Relaxed structures from a DFT study of the etch step (*Si)2(*SiCl)SiCl + NH3(g) → (*Si)2(*SiCl)Si(NH2) + HCl(g) (NH3 replacing Cl) on Si(100)-(2×1), with one Cl on each dimer atom

They can include metastable forms, forms that only their symmetry keeps from distorting, and reference structures, such as a clean host or a free molecule. Many lattices were held, and may come from another functional. Learned potentials proposed many of the starting structures, and made any amorphous part.

A slab (8 Cl, 19 H, 1 N and 56 Si atoms), relaxed in r2SCAN+rVV10 with the first 32 atoms held:
84
Lattice="10.8715 0 0 0 10.8715 0 0 0 27.5" pbc="T T F"
H 0.805 0.805 6.004
H 6.24 0.804 6
H 1.913 1.913 6.004
H 7.35 1.914 6
H 3.523 3.523 6.004
H 8.958 3.522 6
H 4.63 4.63 6.004
H 10.068 4.632 6
H 0.804 6.24 6
H 6.241 6.241 6.004
H 1.914 7.35 6
H 7.348 7.348 6.004
H 3.522 8.958 6
H 8.959 8.959 6.004
H 4.632 10.068 6
H 10.066 10.066 6.004
Si 0 0 6.927
Si 5.436 0 6.927
Si 2.718 2.718 6.927
Si 8.154 2.718 6.927
Si 0 5.436 6.927
Si 5.436 5.436 6.927
Si 2.718 8.154 6.927
Si 8.154 8.154 6.927
Si 4.077 1.359 8.286
Si 9.513 1.359 8.286
Si 1.359 4.077 8.286
Si 6.795 4.077 8.286
Si 4.077 6.795 8.286
Si 9.513 6.795 8.286
Si 1.359 9.513 8.286
Si 6.795 9.513 8.286
Si 8.138 0.014 9.643
Si 5.452 2.698 9.642
Si 10.852 2.742 9.641
Si 8.181 5.415 9.636
Si 2.696 5.455 9.64
Si 0.015 8.133 9.643
Si 5.418 8.171 9.641
Si 2.732 10.86 9.639
Si 1.362 1.371 10.928
Si 4.052 4.058 10.926
Si 6.814 6.799 10.919
Si 9.502 9.498 10.936
Si 6.807 1.365 11.064
Si 9.533 4.099 11.069
Si 1.342 6.779 11.067
Si 4.067 9.512 11.057
Si 0 -0.001 12.231
Si 5.452 5.415 12.203
Si 2.655 2.765 12.286
Si 8.175 8.12 12.285
Si 5.433 0.002 12.434
Si 8.184 2.731 12.448
Si 2.691 8.155 12.441
Si 10.866 5.45 12.509
Si 4.156 6.744 13.642
Si 9.597 1.313 13.707
Si 4.008 1.421 13.662
Si 6.771 4.154 13.698
Si 6.848 9.464 13.689
Si 1.281 9.571 13.715
Si 9.486 6.863 13.839
Si 1.36 4.062 13.875
Si 3.323 4.906 14.819
Si 2.259 0.471 14.897
Si 4.978 3.192 14.859
Si 5.925 7.657 14.873
Si 8.612 10.423 14.896
Si 0.536 2.145 14.978
Si 7.626 5.955 14.957
Si 10.335 8.747 14.979
Cl 0.215 5.514 15.869
N 3.094 5.36 16.631
H 2.067 5.546 16.742
Cl 7.989 0.078 16.792
Cl 5.276 8.061 16.822
Cl 2.85 10.829 16.809
Cl 5.302 2.789 16.878
Cl 7.849 5.468 16.945
H 3.634 6.192 16.895
Cl 0.072 2.34 16.978
Cl 10.78 8.611 16.989
H 3.377 4.592 17.246

A slab (8 Cl, 19 H, 1 N and 56 Si atoms), relaxed in r2SCAN+rVV10 with the first 32 atoms held:
84
Lattice="10.8715 0 0 0 10.8715 0 0 0 27.5" pbc="T T F"
H 0.805 0.805 6.004
H 6.24 0.804 6
H 1.913 1.913 6.004
H 7.35 1.914 6
H 3.523 3.523 6.004
H 8.958 3.522 6
H 4.63 4.63 6.004
H 10.068 4.632 6
H 0.804 6.24 6
H 6.241 6.241 6.004
H 1.914 7.35 6
H 7.348 7.348 6.004
H 3.522 8.958 6
H 8.959 8.959 6.004
H 4.632 10.068 6
H 10.066 10.066 6.004
Si 0 0 6.927
Si 5.436 0 6.927
Si 2.718 2.718 6.927
Si 8.154 2.718 6.927
Si 0 5.436 6.927
Si 5.436 5.436 6.927
Si 2.718 8.154 6.927
Si 8.154 8.154 6.927
Si 4.077 1.359 8.286
Si 9.513 1.359 8.286
Si 1.359 4.077 8.286
Si 6.795 4.077 8.286
Si 4.077 6.795 8.286
Si 9.513 6.795 8.286
Si 1.359 9.513 8.286
Si 6.795 9.513 8.286
Si 8.131 0.022 9.639
Si 5.457 2.695 9.641
Si 10.85 2.741 9.64
Si 8.177 5.413 9.642
Si 2.697 5.456 9.641
Si 0.022 8.13 9.64
Si 5.414 8.175 9.639
Si 2.739 10.853 9.643
Si 1.361 1.368 10.923
Si 4.076 4.075 10.918
Si 6.793 6.793 10.916
Si 9.511 9.512 10.915
Si 6.795 1.358 11.073
Si 9.516 4.076 11.075
Si 1.357 6.79 11.073
Si 4.078 9.511 11.071
Si 10.87 0.002 12.231
Si 5.437 5.431 12.237
Si 8.151 8.153 12.235
Si 2.716 2.729 12.25
Si 8.156 2.715 12.467
Si 0.005 5.429 12.476
Si 2.72 8.149 12.462
Si 5.437 10.868 12.468
Si 9.577 1.288 13.717
Si 4.011 1.418 13.714
Si 1.435 4.023 13.747
Si 6.733 4.139 13.716
Si 4.133 6.714 13.714
Si 9.445 6.859 13.71
Si 6.86 9.445 13.721
Si 1.293 9.577 13.703
Si 2.211 0.498 14.92
Si 0.503 2.21 14.923
Si 4.922 3.225 14.909
Si 7.654 5.935 14.929
Si 5.934 7.637 14.913
Si 10.374 8.654 14.917
Si 8.661 10.362 14.931
Si 3.227 4.946 14.989
N 2.928 5.357 16.659
Cl 0.036 8.131 16.834
Cl 0.027 2.704 16.862
Cl 5.393 2.758 16.872
Cl 8.163 5.451 16.861
H 3.189 6.302 16.925
Cl 5.401 8.105 16.858
Cl 2.704 10.869 16.855
Cl 8.157 10.858 16.864
H 3.357 4.718 17.323
H 1.401 5.382 17.877
Cl 0.777 5.46 19.023

A slab (8 Cl, 19 H, 1 N and 56 Si atoms), relaxed in r2SCAN+rVV10 with the first 32 atoms held:
84
Lattice="10.8715 0 0 0 10.8715 0 0 0 27.5" pbc="T T F"
H 0.805 0.805 6.004
H 6.24 0.804 6
H 1.913 1.913 6.004
H 7.35 1.914 6
H 3.523 3.523 6.004
H 8.958 3.522 6
H 4.63 4.63 6.004
H 10.068 4.632 6
H 0.804 6.24 6
H 6.241 6.241 6.004
H 1.914 7.35 6
H 7.348 7.348 6.004
H 3.522 8.958 6
H 8.959 8.959 6.004
H 4.632 10.068 6
H 10.066 10.066 6.004
Si 0 0 6.927
Si 5.436 0 6.927
Si 2.718 2.718 6.927
Si 8.154 2.718 6.927
Si 0 5.436 6.927
Si 5.436 5.436 6.927
Si 2.718 8.154 6.927
Si 8.154 8.154 6.927
Si 4.077 1.359 8.286
Si 9.513 1.359 8.286
Si 1.359 4.077 8.286
Si 6.795 4.077 8.286
Si 4.077 6.795 8.286
Si 9.513 6.795 8.286
Si 1.359 9.513 8.286
Si 6.795 9.513 8.286
Si 8.129 0.029 9.639
Si 5.457 2.7 9.643
Si 10.842 2.743 9.639
Si 8.172 5.415 9.643
Si 2.701 5.457 9.643
Si 0.028 8.13 9.639
Si 5.415 8.17 9.643
Si 2.742 10.844 9.639
Si 1.354 1.356 10.901
Si 4.084 4.082 10.928
Si 6.791 6.789 10.929
Si 9.517 9.518 10.902
Si 6.793 1.366 11.077
Si 9.505 4.079 11.079
Si 1.365 6.792 11.076
Si 4.079 9.506 11.077
Si 0.001 0.001 12.225
Si 2.708 2.712 12.214
Si 8.162 8.164 12.217
Si 5.441 5.432 12.276
Si 5.434 0.002 12.465
Si 8.14 2.731 12.486
Si 0.001 5.436 12.466
Si 2.731 8.139 12.482
Si 9.578 1.296 13.703
Si 4.002 1.434 13.693
Si 1.432 4.005 13.699
Si 9.445 6.872 13.696
Si 6.869 9.448 13.698
Si 1.297 9.577 13.701
Si 6.724 4.147 13.781
Si 4.15 6.719 13.767
Si 2.21 0.504 14.907
Si 0.505 2.21 14.909
Si 5.954 7.678 14.95
Si 10.372 8.666 14.91
Si 8.666 10.37 14.91
Si 4.918 3.19 14.968
Si 3.197 4.919 14.964
Si 7.68 5.96 14.957
Cl 5.451 2.291 16.753
Cl 2.362 5.492 16.768
Cl 8.501 5.477 16.794
Cl 5.426 8.467 16.791
Cl 2.646 0.01 16.859
Cl 0.017 2.66 16.859
Cl 10.858 8.236 16.864
Cl 8.229 10.847 16.865
N 5.433 5.26 17.45
H 6.235 4.74 17.786
H 5.508 6.204 17.813
H 4.609 4.846 17.873

A slab (8 Cl, 19 H, 1 N and 56 Si atoms), relaxed in r2SCAN+rVV10 with the first 32 atoms held:
84
Lattice="10.8715 0 0 0 10.8715 0 0 0 27.5" pbc="T T F"
H 0.805 0.805 6.004
H 6.24 0.804 6
H 1.913 1.913 6.004
H 7.35 1.914 6
H 3.523 3.523 6.004
H 8.958 3.522 6
H 4.63 4.63 6.004
H 10.068 4.632 6
H 0.804 6.24 6
H 6.241 6.241 6.004
H 1.914 7.35 6
H 7.348 7.348 6.004
H 3.522 8.958 6
H 8.959 8.959 6.004
H 4.632 10.068 6
H 10.066 10.066 6.004
Si 0 0 6.927
Si 5.436 0 6.927
Si 2.718 2.718 6.927
Si 8.154 2.718 6.927
Si 0 5.436 6.927
Si 5.436 5.436 6.927
Si 2.718 8.154 6.927
Si 8.154 8.154 6.927
Si 4.077 1.359 8.286
Si 9.513 1.359 8.286
Si 1.359 4.077 8.286
Si 6.795 4.077 8.286
Si 4.077 6.795 8.286
Si 9.513 6.795 8.286
Si 1.359 9.513 8.286
Si 6.795 9.513 8.286
Si 8.132 0.022 9.64
Si 5.458 2.696 9.641
Si 10.85 2.74 9.641
Si 8.176 5.414 9.641
Si 2.696 5.458 9.64
Si 0.022 8.131 9.641
Si 5.414 8.175 9.641
Si 2.74 10.85 9.641
Si 1.359 1.359 10.917
Si 4.076 4.077 10.917
Si 6.795 6.795 10.918
Si 9.512 9.512 10.917
Si 6.795 1.358 11.074
Si 9.513 4.077 11.074
Si 1.359 6.794 11.074
Si 4.077 9.512 11.074
Si 0 0 12.236
Si 2.718 2.718 12.238
Si 5.435 5.435 12.237
Si 8.153 8.154 12.239
Si 5.436 -0.001 12.471
Si 8.154 2.717 12.469
Si 0 5.435 12.471
Si 2.718 8.153 12.468
Si 9.578 1.291 13.717
Si 4.011 1.425 13.717
Si 1.424 4.009 13.719
Si 6.728 4.141 13.717
Si 4.143 6.729 13.717
Si 9.446 6.86 13.719
Si 6.86 9.446 13.72
Si 1.292 9.577 13.715
Si 2.216 0.498 14.927
Si 0.505 2.208 14.927
Si 4.934 3.219 14.931
Si 3.224 4.929 14.926
Si 7.65 5.937 14.928
Si 5.939 7.647 14.931
Si 10.368 8.658 14.929
Si 8.657 10.368 14.931
Cl 2.721 0.011 16.859
Cl 0.011 2.7 16.866
Cl 5.41 2.725 16.868
Cl 2.733 5.423 16.866
Cl 8.145 5.435 16.86
Cl 5.443 8.136 16.866
Cl 10.87 8.166 16.863
Cl 8.162 10.867 16.864
H 2.918 2.817 18.571
H 1.978 1.791 19.404
N 2.843 2.32 19.453
H 2.708 3.027 20.169

A slab (8 Cl, 19 H, 1 N and 56 Si atoms), relaxed in r2SCAN+rVV10 with the first 32 atoms held:
84
Lattice="10.8715 0 0 0 10.8715 0 0 0 27.5" pbc="T T F"
H 0.805 0.805 6.004
H 6.24 0.804 6
H 1.913 1.913 6.004
H 7.35 1.914 6
H 3.523 3.523 6.004
H 8.958 3.522 6
H 4.63 4.63 6.004
H 10.068 4.632 6
H 0.804 6.24 6
H 6.241 6.241 6.004
H 1.914 7.35 6
H 7.348 7.348 6.004
H 3.522 8.958 6
H 8.959 8.959 6.004
H 4.632 10.068 6
H 10.066 10.066 6.004
Si 0 0 6.927
Si 5.436 0 6.927
Si 2.718 2.718 6.927
Si 8.154 2.718 6.927
Si 0 5.436 6.927
Si 5.436 5.436 6.927
Si 2.718 8.154 6.927
Si 8.154 8.154 6.927
Si 4.077 1.359 8.286
Si 9.513 1.359 8.286
Si 1.359 4.077 8.286
Si 6.795 4.077 8.286
Si 4.077 6.795 8.286
Si 9.513 6.795 8.286
Si 1.359 9.513 8.286
Si 6.795 9.513 8.286
Si 8.132 0.022 9.641
Si 5.458 2.695 9.641
Si 10.85 2.74 9.64
Si 8.176 5.414 9.64
Si 2.696 5.457 9.641
Si 0.022 8.132 9.641
Si 5.414 8.176 9.64
Si 2.74 10.849 9.641
Si 1.359 1.359 10.917
Si 4.077 4.076 10.917
Si 6.795 6.795 10.916
Si 9.512 9.512 10.918
Si 6.795 1.358 11.074
Si 9.513 4.077 11.073
Si 1.359 6.794 11.074
Si 4.077 9.512 11.074
Si 0 0.002 12.237
Si 2.719 2.716 12.238
Si 5.437 5.436 12.235
Si 8.154 8.152 12.239
Si 8.155 2.718 12.468
Si 0 5.435 12.471
Si 2.717 8.154 12.469
Si 5.436 10.87 12.471
Si 9.58 1.295 13.719
Si 4.012 1.424 13.719
Si 1.425 4.009 13.718
Si 6.728 4.141 13.714
Si 4.144 6.73 13.714
Si 9.446 6.859 13.72
Si 6.862 9.446 13.72
Si 1.292 9.579 13.716
Si 2.215 0.501 14.928
Si 0.507 2.213 14.933
Si 4.936 3.219 14.931
Si 3.227 4.93 14.92
Si 7.649 5.935 14.929
Si 5.941 7.647 14.929
Si 10.368 8.658 14.929
Si 8.658 10.37 14.93
Cl 2.707 0 16.862
Cl 8.16 0.001 16.861
Cl 0.025 2.708 16.873
Cl 5.419 2.747 16.869
Cl 2.731 5.434 16.857
Cl 8.132 5.433 16.865
Cl 5.446 8.137 16.866
Cl 10.867 8.16 16.861
H 3.563 3.689 19.37
H 4.671 4.872 19.359
N 4.398 4.023 19.842
H 4.11 4.301 20.774

A slab (7 Cl, 18 H, 1 N and 56 Si atoms), relaxed in r2SCAN+rVV10 with the first 32 atoms held:
82
Lattice="10.8715 0 0 0 10.8715 0 0 0 27.5" pbc="T T F"
H 0.805 0.805 6.004
H 6.24 0.804 6
H 1.913 1.913 6.004
H 7.35 1.914 6
H 3.523 3.523 6.004
H 8.958 3.522 6
H 4.63 4.63 6.004
H 10.068 4.632 6
H 0.804 6.24 6
H 6.241 6.241 6.004
H 1.914 7.35 6
H 7.348 7.348 6.004
H 3.522 8.958 6
H 8.959 8.959 6.004
H 4.632 10.068 6
H 10.066 10.066 6.004
Si 0 0 6.927
Si 5.436 0 6.927
Si 2.718 2.718 6.927
Si 8.154 2.718 6.927
Si 0 5.436 6.927
Si 5.436 5.436 6.927
Si 2.718 8.154 6.927
Si 8.154 8.154 6.927
Si 4.077 1.359 8.286
Si 9.513 1.359 8.286
Si 1.359 4.077 8.286
Si 6.795 4.077 8.286
Si 4.077 6.795 8.286
Si 9.513 6.795 8.286
Si 1.359 9.513 8.286
Si 6.795 9.513 8.286
Si 8.132 0.022 9.641
Si 5.46 2.694 9.64
Si 10.849 2.74 9.641
Si 8.174 5.415 9.641
Si 2.696 5.457 9.64
Si 0.021 8.133 9.641
Si 5.414 8.175 9.641
Si 2.74 10.85 9.64
Si 1.361 1.361 10.918
Si 4.08 4.075 10.914
Si 6.794 6.794 10.92
Si 9.51 9.513 10.921
Si 6.796 1.357 11.075
Si 9.511 4.077 11.072
Si 1.359 6.796 11.072
Si 4.078 9.514 11.073
Si 0.001 0.002 12.238
Si 2.726 2.716 12.234
Si 5.437 5.43 12.238
Si 8.152 8.153 12.244
Si 5.436 -0.001 12.473
Si 8.154 2.718 12.47
Si 0 5.434 12.465
Si 2.721 8.153 12.466
Si 9.577 1.294 13.72
Si 4.021 1.432 13.721
Si 1.439 4.02 13.703
Si 6.723 4.133 13.72
Si 4.132 6.713 13.711
Si 9.451 6.859 13.72
Si 6.858 9.447 13.727
Si 1.295 9.578 13.715
Si 2.218 0.507 14.919
Si 0.515 2.225 14.905
Si 4.904 3.252 14.929
Si 7.65 5.932 14.92
Si 5.932 7.634 14.913
Si 10.373 8.657 14.931
Si 8.661 10.366 14.931
Si 3.177 4.969 14.975
N 2.641 5.479 16.514
Cl 2.702 0.015 16.861
Cl 0.058 2.774 16.851
Cl 5.399 2.755 16.873
Cl 8.139 5.448 16.863
Cl 5.404 8.073 16.867
Cl 10.862 8.174 16.873
Cl 8.168 10.868 16.867
H 1.976 4.927 17.038
H 3.246 6.015 17.121

A slab (7 Cl, 18 H, 1 N and 56 Si atoms), relaxed in r2SCAN+rVV10 with the first 32 atoms held:
82
Lattice="10.8715 0 0 0 10.8715 0 0 0 27.5" pbc="T T F"
H 0.805 0.805 6.004
H 6.24 0.804 6
H 1.913 1.913 6.004
H 7.35 1.914 6
H 3.523 3.523 6.004
H 8.958 3.522 6
H 4.63 4.63 6.004
H 10.068 4.632 6
H 0.804 6.24 6
H 6.241 6.241 6.004
H 1.914 7.35 6
H 7.348 7.348 6.004
H 3.522 8.958 6
H 8.959 8.959 6.004
H 4.632 10.068 6
H 10.066 10.066 6.004
Si 0 0 6.927
Si 5.436 0 6.927
Si 2.718 2.718 6.927
Si 8.154 2.718 6.927
Si 0 5.436 6.927
Si 5.436 5.436 6.927
Si 2.718 8.154 6.927
Si 8.154 8.154 6.927
Si 4.077 1.359 8.286
Si 9.513 1.359 8.286
Si 1.359 4.077 8.286
Si 6.795 4.077 8.286
Si 4.077 6.795 8.286
Si 9.513 6.795 8.286
Si 1.359 9.513 8.286
Si 6.795 9.513 8.286
Si 8.131 0.022 9.641
Si 5.46 2.693 9.639
Si 10.849 2.74 9.641
Si 8.175 5.414 9.641
Si 2.696 5.457 9.64
Si 0.021 8.133 9.641
Si 5.414 8.175 9.641
Si 2.74 10.85 9.641
Si 1.36 1.36 10.917
Si 4.078 4.074 10.913
Si 6.793 6.794 10.92
Si 9.51 9.513 10.921
Si 6.796 1.356 11.075
Si 9.511 4.076 11.073
Si 1.358 6.795 11.072
Si 4.078 9.513 11.073
Si -0.001 0.002 12.238
Si 2.724 2.715 12.234
Si 5.436 5.429 12.234
Si 8.151 8.152 12.243
Si 8.153 2.718 12.47
Si 0 5.433 12.466
Si 2.721 8.152 12.465
Si 5.435 10.87 12.473
Si 9.576 1.294 13.722
Si 4.019 1.431 13.72
Si 1.438 4.018 13.705
Si 6.721 4.133 13.718
Si 4.133 6.712 13.708
Si 9.449 6.857 13.719
Si 6.858 9.447 13.727
Si 1.295 9.577 13.713
Si 2.217 0.505 14.918
Si 0.515 2.222 14.907
Si 4.903 3.25 14.928
Si 7.648 5.931 14.919
Si 5.931 7.633 14.911
Si 10.373 8.655 14.928
Si 8.662 10.365 14.932
Si 3.178 4.969 14.973
N 2.643 5.492 16.509
Cl 2.7 0.008 16.859
Cl 5.405 2.743 16.868
Cl 0.063 2.771 16.854
Cl 8.135 5.433 16.859
Cl 5.393 8.078 16.862
Cl 10.862 8.166 16.868
Cl 8.173 10.863 16.87
H 1.995 4.939 17.052
H 3.227 6.077 17.091

A slab (7 Cl, 18 H, 1 N and 56 Si atoms), relaxed in r2SCAN+rVV10 with the first 32 atoms held:
82
Lattice="10.8715 0 0 0 10.8715 0 0 0 27.5" pbc="T T F"
H 0.805 0.805 6.004
H 6.24 0.804 6
H 1.913 1.913 6.004
H 7.35 1.914 6
H 3.523 3.523 6.004
H 8.958 3.522 6
H 4.63 4.63 6.004
H 10.068 4.632 6
H 0.804 6.24 6
H 6.241 6.241 6.004
H 1.914 7.35 6
H 7.348 7.348 6.004
H 3.522 8.958 6
H 8.959 8.959 6.004
H 4.632 10.068 6
H 10.066 10.066 6.004
Si 0 0 6.927
Si 5.436 0 6.927
Si 2.718 2.718 6.927
Si 8.154 2.718 6.927
Si 0 5.436 6.927
Si 5.436 5.436 6.927
Si 2.718 8.154 6.927
Si 8.154 8.154 6.927
Si 4.077 1.359 8.286
Si 9.513 1.359 8.286
Si 1.359 4.077 8.286
Si 6.795 4.077 8.286
Si 4.077 6.795 8.286
Si 9.513 6.795 8.286
Si 1.359 9.513 8.286
Si 6.795 9.513 8.286
Si 8.131 0.022 9.641
Si 5.46 2.694 9.639
Si 10.849 2.74 9.641
Si 8.175 5.415 9.641
Si 2.696 5.457 9.64
Si 0.021 8.133 9.641
Si 5.414 8.176 9.641
Si 2.74 10.85 9.64
Si 1.36 1.359 10.918
Si 4.078 4.073 10.913
Si 6.793 6.794 10.919
Si 9.51 9.513 10.92
Si 6.796 1.358 11.075
Si 9.511 4.077 11.073
Si 1.358 6.796 11.072
Si 4.077 9.515 11.072
Si 0.001 0.001 12.24
Si 2.723 2.715 12.235
Si 5.437 5.428 12.234
Si 8.152 8.153 12.242
Si 5.435 0 12.471
Si 8.153 2.719 12.471
Si 0 5.434 12.467
Si 2.721 8.154 12.464
Si 9.578 1.296 13.722
Si 4.019 1.431 13.722
Si 1.439 4.019 13.705
Si 6.721 4.133 13.72
Si 4.135 6.716 13.705
Si 9.449 6.859 13.719
Si 6.86 9.45 13.724
Si 1.295 9.575 13.716
Si 2.218 0.504 14.92
Si 0.516 2.223 14.908
Si 4.902 3.251 14.928
Si 7.647 5.934 14.92
Si 5.932 7.639 14.909
Si 10.371 8.656 14.93
Si 8.662 10.367 14.931
Si 3.181 4.975 14.969
N 2.654 5.501 16.506
Cl 2.696 0.012 16.864
Cl 0.066 2.764 16.858
Cl 5.4 2.755 16.873
Cl 8.132 5.447 16.863
Cl 5.393 8.09 16.858
Cl 10.859 8.17 16.871
Cl 8.167 10.866 16.867
H 2.067 4.912 17.081
H 3.208 6.142 17.057
